Relaxed point defects in RuSO4 (Cmcm)

Each is one defect in a periodic cell, named by the atoms that it adds and removes. Nearby atoms may have rearranged, and its site needn't be the most stable one. Unless it was free, the lattice is the bulk crystal's, which may come from another functional.

One Ru vacancy (O64Ru15S16, charge -2), loosely relaxed in r2SCAN:
95
Lattice="0 8.0625 -6.5065 0 8.0625 6.5065 10.3463 0 -6.5065" pbc="T T T"
O 8.872 7.869 -11.296
O 7.772 10.022 -9.37
O 9.133 4.323 -8.149
O 3.88 8.414 -8.124
O 6.558 8.356 -8.15
O 8.986 8.359 -8.141
S 7.771 9.265 -8.139
O 9.125 12.359 -8.136
O 5.167 5.981 -6.896
O 7.764 10.027 -6.907
Ru 7.776 4.013 -6.517
Ru 5.191 8.063 -6.51
Ru 7.777 12.112 -6.503
O 2.535 6.124 -6.079
O 7.762 6.099 -6.113
O 5.17 10.145 -6.123
O 7.813 14.185 -6.077
S 5.191 2.84 -4.888
O 3.976 3.747 -4.88
O 6.404 3.748 -4.892
O 9.123 3.763 -4.885
S 7.771 6.861 -4.88
O 3.883 7.706 -4.898
O 6.558 7.769 -4.872
O 8.986 7.766 -4.88
S 5.163 10.901 -4.889
O 3.949 11.809 -4.894
O 6.377 11.81 -4.88
O 9.132 11.803 -4.869
S 2.576 6.895 -4.846
O 1.484 7.871 -4.786
S 7.778 14.959 -4.846
O 5.202 2.078 -3.659
O 0.005 10.148 -3.691
O 5.151 10.14 -3.658
O 2.619 6.095 -3.622
O 7.771 6.102 -3.649
O 7.734 14.159 -3.622
Ru 5.177 0 -3.257
Ru 2.607 4.032 -3.257
Ru 7.789 4.031 -3.256
Ru 0.004 8.073 -3.293
Ru 5.177 8.062 -3.257
Ru 2.565 12.094 -3.258
Ru 7.745 12.095 -3.255
O 2.618 1.968 -2.889
O 0.004 5.985 -2.881
O 5.202 5.985 -2.853
O 2.582 10.023 -2.862
O 7.734 10.031 -2.89
O 5.15 14.049 -2.853
S 2.575 1.169 -1.665
S 0.004 5.229 -1.65
O 8.867 8.255 -1.727
S 7.776 9.232 -1.666
O 1.22 4.323 -1.642
O 3.976 4.316 -1.633
O 6.404 4.317 -1.619
S 5.19 5.225 -1.623
O 1.368 8.36 -1.635
O 3.796 8.358 -1.642
O 6.469 8.42 -1.616
S 2.582 9.265 -1.631
O 1.23 12.363 -1.629
O 3.948 12.378 -1.62
O 6.376 12.379 -1.633
S 0.003 13.301 -1.564
S 5.162 13.287 -1.624
O 2.542 1.943 -0.434
O 0.003 5.985 -0.412
O 5.184 5.982 -0.389
O 2.591 10.028 -0.399
O 7.818 10.004 -0.434
O 0.002 14.008 -0.342
Ru 2.578 4.015 -0.009
Ru 0.004 8.063 -0.004
Ru 5.161 8.064 -0.002
Ru 2.576 12.114 0.005
O 0.005 2.119 0.337
O 2.589 6.1 0.394
O 0.004 10.139 0.406
O 5.185 10.145 0.384
S 0.004 2.824 1.559
O 1.229 3.766 1.622
S 2.581 6.861 1.627
O 6.472 7.71 1.61
O 1.366 7.766 1.628
O 3.794 7.77 1.637
S 0.003 10.897 1.643
O 1.22 11.803 1.638
O 2.582 6.104 2.858
O 0.002 10.141 2.874
Ru 0.001 8.049 3.288
O 0.002 5.976 3.686
O 1.479 8.26 4.784

One S vacancy (O64Ru16S15, charge -1, atomic moments summing to 2.7 μB), loosely relaxed in r2SCAN:
95
Lattice="0 8.0625 -6.5065 0 8.0625 6.5065 10.3463 0 -6.5065" pbc="T T T"
O 8.966 7.661 -11.387
O 10.345 9.798 -10.657
O 7.758 10.028 -9.428
O 6.553 8.365 -8.162
O 8.994 8.378 -8.201
S 7.771 9.278 -8.193
O 9.125 12.351 -8.247
O 3.795 8.367 -8.106
O 9.125 4.29 -8.021
O 7.783 10.025 -6.953
O 5.205 6.004 -6.907
Ru 5.194 8.08 -6.51
Ru 7.79 12.087 -6.544
Ru 7.76 4.052 -6.389
Ru 0 8.05 -6.423
O 2.644 6.081 -6.121
O 7.74 6.156 -6.115
O 5.191 10.157 -6.113
O 7.702 14.142 -6.121
O 10.344 1.726 -5.6
S 5.106 2.854 -4.881
O 3.838 3.689 -4.881
O 6.228 3.853 -4.881
O 8.884 3.892 -4.88
S 2.629 6.822 -4.881
S 7.768 6.911 -4.881
O 1.38 7.661 -4.881
O 3.819 7.768 -4.881
O 6.567 7.843 -4.881
O 9.004 7.794 -4.881
S 5.24 10.917 -4.881
O 6.51 11.751 -4.88
O 9.134 11.808 -4.88
O 4.12 11.917 -4.881
S 7.718 14.884 -4.881
O 5.155 2.094 -3.649
O 2.645 6.082 -3.639
O 7.741 6.158 -3.645
O 5.19 10.157 -3.648
O 7.702 14.143 -3.639
Ru 7.759 4.053 -3.372
Ru 2.59 12.116 -3.375
Ru 5.153 0.017 -3.25
Ru 0 8.053 -3.343
Ru 5.194 8.08 -3.251
Ru 2.556 4.026 -3.218
Ru 7.791 12.087 -3.216
O 5.204 6.003 -2.854
O 2.586 10.028 -2.924
O 5.142 14.065 -2.854
O 2.563 1.962 -2.808
O 0.001 5.932 -2.772
O 7.782 10.024 -2.809
O 3.972 4.317 -1.664
O 1.355 8.375 -1.696
O 3.796 8.368 -1.655
S 2.576 9.278 -1.688
O 1.223 12.352 -1.741
O 6.373 12.38 -1.663
S 0.001 13.257 -1.721
S 2.575 1.215 -1.567
O 6.376 4.319 -1.592
S 5.173 5.225 -1.628
O 6.553 8.363 -1.6
O 8.994 8.377 -1.56
S 7.771 9.277 -1.567
O 3.97 12.382 -1.59
S 5.173 13.288 -1.627
O 1.224 4.29 -1.513
S 0.001 5.195 -1.533
O 0.001 13.992 -0.48
O 5.143 6.002 -0.4
O 2.563 10.026 -0.449
O 2.586 1.966 -0.332
O 0.002 5.989 -0.322
O 7.758 10.028 -0.333
Ru 0.001 8.076 -0.029
Ru 5.154 8.079 -0.004
Ru 2.555 12.089 -0.036
Ru 2.589 4.053 0.121
O 2.608 6.157 0.391
O 0.001 10.148 0.39
O 5.154 10.157 0.393
O 1.46 3.892 1.626
S 2.58 6.911 1.626
O 1.343 7.793 1.626
O 3.781 7.843 1.627
O 6.528 7.766 1.626
S 0 10.901 1.627
O 1.21 11.809 1.627
O 2.607 6.158 2.861
O -0.001 10.149 2.864
Ru 0 8.076 3.281
O 0 5.99 3.575
O 1.355 8.375 4.945

One interstitial O atom (O65Ru16S16, charge -2), loosely relaxed in r2SCAN:
97
Lattice="0 8.0625 -6.5065 0 8.0625 6.5065 10.3463 0 -6.5065" pbc="T T T"
O 8.958 7.766 -11.403
O 10.327 10.126 -10.187
Ru 10.339 8.046 -9.792
O 10.337 6.006 -9.391
O 7.768 9.957 -9.437
O 9.108 4.31 -8.216
S 10.324 5.21 -8.189
O 6.523 8.32 -8.164
O 8.977 8.266 -8.197
S 7.769 9.197 -8.2
O 9.173 12.385 -8.249
O 3.805 8.318 -8.085
O 7.802 9.927 -6.976
O 10.271 14.094 -6.97
O 10.327 5.957 -6.94
O 5.084 6.073 -6.817
Ru 7.764 4.041 -6.537
Ru 5.18 8.138 -6.468
Ru 10.339 8.072 -6.525
Ru 7.81 11.995 -6.543
O 10.335 2.075 -6.147
O 2.547 6.061 -6.12
O 7.743 6.124 -6.123
O 10.33 10.163 -6.107
O 7.738 14.136 -6.106
O 5.338 10.267 -5.977
S 5.226 2.822 -4.911
S 10.317 2.824 -4.909
O 6.47 3.681 -4.917
O 9.102 3.723 -4.916
O 4.084 3.81 -4.906
S 2.565 6.83 -4.894
S 7.763 6.881 -4.887
O 3.781 7.742 -4.875
O 1.364 7.754 -4.911
O 6.551 7.789 -4.863
O 8.976 7.785 -4.901
O 7.978 11.283 -4.936
O 3.611 11.496 -4.88
O 10.124 12.291 -4.895
S 7.739 14.914 -4.898
S 5.013 10.937 -4.721
O 5.774 12.154 -4.399
O 5.188 2.087 -3.669
O 2.562 6.061 -3.669
O 7.776 6.112 -3.659
O 10.298 10.191 -3.665
O 5.058 10.062 -3.559
O 7.725 14.18 -3.649
Ru 5.167 0.021 -3.256
Ru 2.685 3.964 -3.278
Ru 7.769 4.021 -3.292
Ru 5.15 8.017 -3.255
Ru 10.343 8.116 -3.281
Ru 2.5 12.091 -3.256
Ru 7.516 12.079 -3.31
O 5.169 5.954 -2.901
O 2.531 9.99 -2.882
O 2.656 1.92 -2.827
O 7.649 9.994 -2.831
O 5.197 14.143 -2.767
O 1.206 4.311 -1.701
O 6.336 4.251 -1.717
S 5.179 5.205 -1.657
O 3.773 8.281 -1.671
S 2.576 9.217 -1.662
O 3.882 12.518 -1.658
S 0.002 13.321 -1.679
S 2.599 1.172 -1.599
O 3.915 4.378 -1.592
O 1.353 8.325 -1.637
O 6.534 8.282 -1.602
O 8.966 8.378 -1.645
S 7.717 9.242 -1.615
O 1.234 12.445 -1.589
O 6.281 12.435 -1.484
S 5.121 13.377 -1.549
O 2.589 1.932 -0.367
O 5.238 5.975 -0.432
O 2.644 9.969 -0.436
O 7.721 9.999 -0.376
Ru 2.513 4.016 -0.022
Ru 5.164 8.033 -0.016
Ru 10.321 8.064 -0.023
Ru 2.678 12.03 0.004
O 2.58 6.103 0.371
O 5.171 10.114 0.375
O 1.155 3.76 1.608
S 2.578 6.866 1.602
O 1.359 7.77 1.608
O 3.782 7.782 1.605
O 6.521 7.779 1.608
S 0.26 10.95 1.615
O 1.786 11.145 1.621
O 2.6 6.104 2.833
O 0.047 6.021 3.591
O 1.367 8.354 4.868

One interstitial O atom (O65Ru16S16, charge -1, atomic moments summing to 1 μB), loosely relaxed in r2SCAN:
97
Lattice="0 8.0625 -6.5065 0 8.0625 6.5065 10.3463 0 -6.5065" pbc="T T T"
O 8.963 7.784 -11.388
O 10.334 10.113 -10.177
O 10.33 5.958 -9.435
O 7.785 9.963 -9.423
O 9.084 4.271 -8.246
S 10.31 5.172 -8.221
O 8.97 8.231 -8.213
O 6.525 8.336 -8.158
S 7.786 9.188 -8.195
O 9.187 12.439 -8.23
O 3.804 8.345 -8.097
O 10.3 5.91 -6.972
O 7.841 9.909 -6.966
O 10.305 14.151 -6.984
O 5.093 6.087 -6.829
Ru 10.332 0.037 -6.528
Ru 7.752 4.022 -6.52
Ru 5.187 8.149 -6.471
Ru 8 11.986 -6.454
O 10.334 2.103 -6.14
O 2.561 6.079 -6.12
O 7.733 6.104 -6.122
O 7.754 14.172 -6.12
O 5.358 10.283 -5.968
O 9.992 12.22 -5.232
S 5.218 2.826 -4.889
S 10.313 2.828 -4.887
O 6.466 3.684 -4.89
O 9.086 3.715 -4.888
O 4.071 3.81 -4.896
S 2.58 6.849 -4.895
S 7.76 6.862 -4.886
O 1.377 7.773 -4.908
O 3.8 7.759 -4.875
O 6.549 7.773 -4.857
O 8.977 7.763 -4.913
O 7.876 11.179 -4.871
O 3.611 11.492 -4.874
S 7.746 14.929 -4.899
S 5.009 10.934 -4.71
O 5.766 12.165 -4.384
O 10.224 10.244 -3.758
O 2.574 6.088 -3.665
O 7.778 6.098 -3.655
O 7.743 14.155 -3.672
O 5.18 2.099 -3.64
O 5.061 10.057 -3.553
Ru 2.668 3.991 -3.27
Ru 7.766 4.015 -3.258
Ru 0.003 8.027 -3.288
Ru 10.333 8.144 -3.294
Ru 2.504 12.093 -3.254
Ru 7.512 12.056 -3.304
Ru 5.165 0.034 -3.249
Ru 5.156 8.009 -3.241
O 5.178 5.946 -2.867
O 2.532 9.991 -2.872
O 2.63 1.943 -2.843
O 7.617 10.007 -2.779
O 5.215 14.156 -2.779
O 6.329 4.238 -1.662
O 1.192 4.276 -1.706
O 3.788 8.293 -1.656
S 2.582 9.217 -1.652
O 3.894 12.528 -1.663
S 0.028 13.37 -1.685
S 2.593 1.194 -1.611
O 3.904 4.358 -1.585
S 5.176 5.189 -1.626
O 1.371 8.304 -1.641
O 6.543 8.257 -1.579
O 8.976 8.401 -1.64
S 7.708 9.234 -1.576
O 1.245 12.478 -1.596
S 5.126 13.393 -1.56
O 6.294 12.447 -1.5
O 2.59 1.947 -0.375
O 5.211 5.961 -0.397
O 2.644 9.976 -0.427
O 7.712 9.976 -0.329
Ru 2.507 4.018 -0.013
Ru 0.002 8.005 -0.04
Ru 5.158 8.028 0.002
Ru 2.684 12.055 -0.003
O 0.074 10.057 0.322
O 2.576 6.104 0.383
O 5.168 10.113 0.4
S 0.241 10.918 1.495
O 1.145 3.773 1.63
S 2.576 6.864 1.615
O 1.351 7.762 1.605
O 3.778 7.786 1.621
O 6.521 7.776 1.625
O 1.722 11.248 1.61
O 2.602 6.103 2.847
O 0.062 6.056 3.578
O 1.358 8.378 4.859

One interstitial Ru atom (O64Ru17S16, charge +2), loosely relaxed in r2SCAN:
97
Lattice="0 8.0625 -6.5065 0 8.0625 6.5065 10.3463 0 -6.5065" pbc="T T T"
O 8.946 7.773 -11.4
O 7.876 10.057 -9.752
O 10.296 6 -9.371
O 6.869 8.245 -8.59
S 7.901 9.341 -8.521
O 3.711 8.311 -8.196
O 9.183 8.632 -8.245
O 9.092 4.327 -8.128
S 10.309 5.238 -8.139
O 9.149 12.387 -8.138
O 7.584 10.086 -7.261
O 5.133 5.858 -6.865
O 10.273 6.003 -6.902
Ru 7.741 12.095 -6.553
Ru 7.739 4.04 -6.469
Ru 4.953 7.894 -6.479
Ru 6.892 8.162 -6.472
O 2.683 6.113 -6.064
O 5.117 10.111 -6.08
O 10.285 10.139 -6.12
O 7.761 14.147 -6.131
O 7.529 6.076 -5.738
S 5.168 2.824 -4.863
O 6.383 3.739 -4.852
O 9.151 3.77 -4.888
O 1.258 7.652 -4.91
S 5.139 10.918 -4.869
S 10.317 10.901 -4.881
O 3.934 11.831 -4.885
O 6.379 11.793 -4.913
O 9.1 11.812 -4.902
S 7.747 14.906 -4.898
O 3.948 3.724 -4.849
S 2.529 6.85 -4.822
O 9.18 7.521 -4.783
O 3.633 7.891 -4.75
S 7.883 6.832 -4.516
O 6.894 7.981 -4.384
O 0.071 10.139 -3.701
O 10.304 10.14 -3.652
O 7.741 14.157 -3.663
O 5.183 2.05 -3.631
O 2.537 6.091 -3.596
O 5.151 10.192 -3.612
Ru 7.804 4.058 -3.262
O 7.868 6.118 -3.278
Ru 0.029 8.066 -3.301
Ru 2.562 12.089 -3.265
Ru 7.744 12.095 -3.265
Ru 2.56 4.026 -3.25
Ru 5.165 8.115 -3.217
O 2.546 1.958 -2.898
O 5.175 6.023 -2.886
O 2.576 10.027 -2.853
O 7.754 10.052 -2.842
O 5.154 14.017 -2.839
S 2.541 1.224 -1.652
O 3.956 4.342 -1.659
O 6.388 4.338 -1.666
S 5.169 5.251 -1.653
O 3.934 12.317 -1.652
O 1.188 4.349 -1.626
O 3.768 8.348 -1.629
O 1.343 8.361 -1.632
O 6.528 8.389 -1.612
O 8.961 8.375 -1.624
S 2.563 9.276 -1.621
S 7.758 9.298 -1.613
O 6.383 12.341 -1.628
O 1.229 12.356 -1.602
S 5.147 13.21 -1.641
S 0.034 13.289 -1.599
O 2.612 1.984 -0.425
O 5.174 5.996 -0.413
O 2.555 10.012 -0.376
O 7.765 10.049 -0.373
O 0.024 14.034 -0.357
Ru 2.586 4.061 -0.026
Ru 0.005 8.069 -0.005
Ru 5.155 8.069 -0.005
Ru 10.311 8.066 -0.007
Ru 2.589 12.083 0.016
O 0.004 2.104 0.345
O 2.567 6.134 0.357
O 5.168 10.142 0.402
S 0.026 2.853 1.583
O 1.225 3.779 1.587
S 2.574 6.86 1.607
O 6.514 7.744 1.606
O 1.347 7.769 1.619
O 3.777 7.79 1.625
O 1.196 11.795 1.623
O 2.592 6.098 2.835
Ru 5.164 8.036 3.223
Ru 0.044 8.068 3.291
O 0.08 5.998 3.684
O 1.313 8.407 4.911

One interstitial Ru atom (O64Ru17S16, charge +1, atomic moments summing to 2.9 μB), loosely relaxed in r2SCAN:
97
Lattice="0 8.0625 -6.5065 0 8.0625 6.5065 10.3463 0 -6.5065" pbc="T T T"
O 8.994 7.736 -11.398
O 7.858 10.086 -9.515
O 3.546 8.168 -8.386
O 6.768 8.262 -8.375
S 7.852 9.268 -8.338
O 9.213 4.247 -8.169
O 9.115 8.487 -8.181
O 9.092 12.396 -8.179
S 10.329 13.28 -8.146
O 7.67 10.047 -7.075
O 5.282 5.876 -6.869
Ru 7.837 3.884 -6.571
Ru 4.772 7.931 -6.6
Ru 7.74 12.114 -6.559
O 8.005 5.891 -6.489
O 10.269 10.13 -6.15
O 7.748 14.169 -6.127
O 2.765 6.203 -6.028
O 5.16 10.18 -5.973
Ru 6.7 8.539 -5.794
S 7.89 6.747 -5.305
O 6.424 3.671 -4.958
O 9.221 7.488 -4.99
S 5.174 2.821 -4.903
O 9.17 3.692 -4.941
O 3.997 3.777 -4.884
O 1.272 7.679 -4.896
S 10.309 10.885 -4.912
O 9.103 11.816 -4.922
O 3.936 11.909 -4.863
S 7.775 14.903 -4.878
S 2.558 6.908 -4.763
S 5.147 11.023 -4.775
O 6.396 11.866 -4.841
O 3.633 7.952 -4.616
O 7.593 6.031 -4.063
O 6.518 8.238 -4.03
O 5.174 2.059 -3.665
O 0.079 10.127 -3.677
O 10.27 10.104 -3.695
O 7.783 14.139 -3.653
O 2.548 6.095 -3.572
O 5.113 10.343 -3.492
Ru 7.768 4.075 -3.375
Ru 2.589 4.023 -3.289
Ru 10.303 8.013 -3.3
Ru 0.014 8.058 -3.288
Ru 2.569 12.109 -3.231
Ru 7.795 12.089 -3.246
Ru 5.167 16.093 -3.248
O 2.537 1.953 -3.01
Ru 5.049 8.259 -3.01
O 0.002 5.957 -2.902
O 10.331 5.96 -2.881
O 5.12 6.188 -2.76
O 2.651 10.053 -2.78
O 5.211 14.014 -2.835
O 7.763 10.057 -2.689
S 2.497 1.197 -1.78
O 1.267 4.274 -1.677
O 3.98 4.362 -1.667
O 6.406 4.434 -1.712
S 0.053 5.196 -1.672
O 1.31 8.443 -1.658
O 6.39 12.272 -1.663
S 5.168 5.3 -1.604
O 8.914 8.24 -1.64
O 1.193 12.363 -1.61
O 3.94 12.392 -1.609
S 5.214 13.218 -1.622
O 6.475 8.383 -1.5
S 7.759 9.212 -1.528
S 2.516 9.325 -1.539
O 3.66 8.342 -1.414
O 2.732 1.937 -0.551
O 0.137 5.968 -0.454
O -0.001 14.032 -0.401
O 5.168 5.954 -0.311
O 2.467 10.102 -0.322
O 7.836 9.854 -0.229
Ru 2.609 4.027 -0.041
Ru 0.063 8.047 -0.037
Ru 10.315 8.039 -0.026
Ru 2.581 12.159 0.026
Ru 5.141 8.047 0.1
O 0.107 2.051 0.361
O 2.605 6.083 0.423
O 5.109 10.117 0.373
S 0.062 2.813 1.59
O 1.255 3.75 1.601
O 1.379 7.77 1.619
O 1.188 11.781 1.621
S 2.573 6.839 1.653
O 3.786 7.755 1.687
O 6.569 7.767 1.666
O 2.547 6.1 2.894
O 1.2 8.51 4.835

O in place of one Ru atom (O65Ru15S16, charge -2), loosely relaxed in r2SCAN:
96
Lattice="0 8.0625 -6.5065 0 8.0625 6.5065 10.3463 0 -6.5065" pbc="T T T"
O 10.076 7.872 -12.509
O 9.523 8.295 -11.44
O 7.768 9.977 -9.434
O 9.128 4.378 -8.188
O 6.563 8.296 -8.202
O 9.008 8.337 -8.219
S 7.77 9.212 -8.202
O 9.097 12.231 -8.172
O 3.851 8.413 -8.096
S 10.313 13.174 -8.025
O 7.754 9.949 -6.958
O 5.155 5.956 -6.875
O 10.344 6.003 -6.922
O 10.288 13.679 -6.713
Ru 7.774 4.011 -6.53
Ru 5.215 8.038 -6.524
Ru 10.326 8.065 -6.509
Ru 7.736 12.028 -6.521
O 7.753 6.094 -6.122
O 5.142 10.12 -6.127
O 7.656 14.043 -6.126
O 2.441 6.175 -6.019
S 5.177 2.82 -4.891
O 3.964 3.728 -4.871
O 6.385 3.737 -4.91
O 9.111 3.846 -4.863
S 7.77 6.837 -4.877
O 4.041 7.544 -4.893
O 8.989 7.732 -4.867
O 6.576 7.766 -4.872
S 5.14 10.88 -4.895
S 10.324 10.877 -4.864
O 3.95 11.817 -4.901
O 6.371 11.76 -4.884
O 9.087 11.751 -4.876
S 7.635 14.886 -4.9
S 2.664 6.903 -4.783
O 1.796 8.067 -4.571
O 5.189 2.056 -3.662
O 7.761 6.07 -3.654
O 5.107 10.121 -3.663
O 0.089 10.289 -3.687
O 2.622 6.068 -3.588
O 10.326 10.108 -3.641
O 7.712 14.098 -3.632
Ru 2.588 4.008 -3.259
Ru 7.758 4.004 -3.264
Ru 0.147 8.173 -3.34
Ru 7.723 12.076 -3.266
Ru 5.199 8.048 -3.247
Ru 10.318 8.029 -3.186
Ru 2.573 12.126 -3.241
O 2.585 1.948 -2.886
O 5.202 5.959 -2.867
O 0.024 6.069 -2.881
O 7.699 10.017 -2.881
O 2.565 10.079 -2.793
O 5.106 14.025 -2.831
O 10.307 5.969 -2.689
O 8.765 8.184 -1.794
O 3.952 4.279 -1.658
O 1.214 4.364 -1.658
S 0.001 5.274 -1.669
S 7.74 9.21 -1.667
S 2.556 1.174 -1.645
O 6.364 4.273 -1.625
S 5.163 5.195 -1.638
O 3.803 8.396 -1.648
O 6.419 8.434 -1.579
S 2.602 9.305 -1.578
O 1.239 12.302 -1.637
O 3.943 12.346 -1.583
O 6.367 12.366 -1.634
S 5.148 13.264 -1.605
O 1.406 8.387 -1.541
O 2.542 1.977 -0.433
O 5.111 5.957 -0.414
O 7.853 9.984 -0.436
O 2.63 10.05 -0.334
Ru 2.574 4.055 -0.016
Ru 5.094 8.04 0.008
Ru 2.559 12.13 0.032
O 0.061 2.358 0.308
O 2.567 6.133 0.403
O -0.001 10.134 0.396
O 5.187 10.121 0.385
S 0.038 2.984 1.569
O 1.243 3.943 1.644
S 2.527 6.883 1.64
O 6.167 7.455 1.625
O 1.292 7.754 1.645
O 3.696 7.84 1.645
O 1.183 11.796 1.654
O 2.553 6.128 2.872
Ru 5.103 8.034 3.254
O 1.458 8.273 4.813

O in place of one S atom (O65Ru16S15, charge +2), loosely relaxed in r2SCAN:
96
Lattice="0 8.0625 -6.5065 0 8.0625 6.5065 10.3463 0 -6.5065" pbc="T T T"
O 9.028 7.674 -11.392
O 10.344 9.791 -10.133
O 7.749 10.053 -9.41
O 9.119 12.353 -8.264
O 6.542 8.388 -8.157
O 8.979 8.357 -8.179
S 7.765 9.285 -8.174
O 3.804 8.388 -8.121
O 9.119 4.291 -8.015
O 5.169 6.019 -6.908
O 7.79 10.031 -6.936
Ru 5.178 8.097 -6.515
Ru 7.793 12.098 -6.549
Ru 7.718 4.062 -6.402
O 10.344 1.727 -6.146
O 2.612 6.1 -6.129
O 7.691 6.149 -6.127
O 5.193 10.177 -6.122
O 7.734 14.163 -6.128
S 5.089 2.863 -4.887
O 3.836 3.713 -4.886
O 6.235 3.871 -4.887
O 8.768 3.987 -4.887
S 2.612 6.836 -4.886
S 7.731 6.908 -4.886
O 1.319 7.676 -4.885
O 3.78 7.798 -4.886
O 8.988 7.754 -4.886
O 6.549 7.854 -4.886
S 5.257 10.925 -4.886
O 6.51 11.776 -4.885
O 9.131 11.807 -4.887
O 4.11 11.932 -4.886
S 7.735 14.898 -4.886
O 5.154 2.116 -3.651
O 5.193 10.178 -3.65
O 2.613 6.1 -3.644
O 7.691 6.149 -3.645
O 10.345 10.142 -3.648
O 7.734 14.162 -3.643
Ru 7.719 4.063 -3.372
Ru 2.626 12.126 -3.371
Ru 5.168 0.035 -3.257
Ru 0 7.977 -3.277
Ru 5.178 8.097 -3.257
Ru 2.553 4.035 -3.223
Ru 7.794 12.097 -3.223
O 5.168 6.02 -2.864
O 2.597 10.053 -2.905
O 5.178 14.081 -2.865
O 2.557 1.969 -2.835
O 0.002 5.908 -2.78
O 7.789 10.032 -2.836
O 1.228 12.353 -1.758
O 1.368 8.358 -1.673
O 3.805 8.389 -1.651
S 2.582 9.286 -1.668
S 0 13.251 -1.746
S 2.581 1.223 -1.597
O 3.955 4.348 -1.64
O 6.396 4.352 -1.627
S 5.174 5.257 -1.633
O 6.542 8.388 -1.616
O 8.979 8.357 -1.593
S 7.765 9.285 -1.599
O 3.953 12.413 -1.626
O 6.393 12.413 -1.64
S 5.173 13.319 -1.633
O 1.228 4.29 -1.507
S 0.001 5.189 -1.52
O 0.001 13.969 -0.484
O 2.596 1.99 -0.361
O 5.179 6.019 -0.402
O 2.558 10.032 -0.431
O 7.75 10.052 -0.362
O 0.001 5.986 -0.313
Ru 0.001 8.071 -0.016
Ru 5.169 8.097 -0.009
Ru 2.553 12.098 -0.042
Ru -0.001 16.039 0.013
Ru 2.628 4.064 0.105
O 2.657 6.151 0.379
O 0 10.143 0.383
O 5.154 10.179 0.384
O 0.007 2.355 1.62
O 1.577 3.989 1.621
S 2.616 6.91 1.621
O 1.357 7.753 1.62
O 6.568 7.798 1.621
O 3.795 7.858 1.621
S 0 10.895 1.621
O 1.217 11.805 1.621
O 2.656 6.15 2.862
Ru 0 8.072 3.256
O 0 5.988 3.555
O 1.367 8.357 4.914

O in place of one S atom (O65Ru16S15, charge -2, atomic moments summing to 3.7 μB), loosely relaxed in r2SCAN:
96
Lattice="0 8.0625 -6.5065 0 8.0625 6.5065 10.3463 0 -6.5065" pbc="T T T"
O 8.94 7.73 -11.52
Ru 9.864 9.112 -10.09
O 10.336 5.91 -9.358
O 7.712 10.033 -9.35
O 8.873 8.27 -8.155
O 9.089 12.398 -8.218
S 10.342 13.25 -8.186
O 9.112 4.291 -8.053
O 3.813 8.339 -8.145
O 6.47 8.395 -8.138
S 7.728 9.237 -8.115
O 5.206 5.992 -6.93
O 7.768 10 -6.887
O 10.329 13.921 -6.902
Ru 5.172 8.063 -6.508
Ru 7.772 12.079 -6.533
Ru 7.757 4.073 -6.414
O 7.701 14.134 -6.158
O 2.638 6.082 -6.15
O 7.71 6.166 -6.136
O 5.192 10.137 -6.109
O 10.16 2.217 -5.093
O 1.467 7.812 -5.009
S 5.119 2.851 -4.89
O 3.857 3.682 -4.895
O 6.243 3.853 -4.878
O 8.847 4.062 -4.862
S 2.6 6.87 -4.925
S 7.753 6.92 -4.902
O 3.875 7.719 -4.868
O 8.989 7.794 -4.913
O 6.555 7.853 -4.902
S 5.236 10.899 -4.879
O 6.48 11.767 -4.887
O 9.138 11.799 -4.893
O 4.084 11.865 -4.88
S 7.743 14.901 -4.929
O 5.167 2.08 -3.664
O 2.55 6.112 -3.69
O 7.714 6.179 -3.657
O 7.777 14.157 -3.691
O 5.214 10.147 -3.645
Ru 2.584 12.058 -3.352
Ru 7.728 4.077 -3.339
Ru 2.557 4.046 -3.244
Ru 5.209 8.075 -3.247
Ru 7.799 12.094 -3.235
O 2.6 1.964 -2.856
O 10.327 6.014 -2.868
O 2.625 9.946 -2.898
O 5.165 14.045 -2.877
O 5.185 5.997 -2.849
O 7.792 10.031 -2.822
O 0.126 10.262 -2.436
O 3.954 4.32 -1.669
O 1.263 12.431 -1.708
O 6.383 12.366 -1.682
S 2.602 1.194 -1.63
O 1.23 4.289 -1.561
O 6.349 4.305 -1.577
S 0 5.21 -1.617
S 5.154 5.222 -1.622
O 8.985 8.326 -1.645
O 3.917 8.416 -1.634
O 6.568 8.374 -1.6
S 2.597 9.212 -1.637
S 7.793 9.267 -1.591
O 3.987 12.365 -1.603
S 5.182 13.271 -1.645
O 1.56 8.173 -1.534
O 2.632 1.937 -0.395
O 0.001 5.986 -0.385
O 5.137 6.001 -0.398
O 2.584 10.036 -0.436
O 7.805 10.018 -0.356
Ru 0.015 8.046 -0.068
Ru 0.045 16.038 -0.056
Ru 5.176 8.077 -0.002
Ru 2.58 12.09 -0.042
Ru 2.569 4.025 0.093
O 0.101 1.777 0.157
O 2.627 6.11 0.388
O 0.007 10.128 0.396
O 5.192 10.159 0.383
O 1.466 3.925 1.637
S 2.592 6.875 1.613
O 1.358 7.758 1.593
O 3.796 7.808 1.617
O 6.529 7.752 1.628
S 0.011 10.897 1.612
O 1.219 11.807 1.608
O 2.614 6.123 2.851
O 0.016 10.155 2.86
Ru 0.009 8.076 3.223
Ru 5.157 8.06 3.241
O 1.4 8.327 4.835
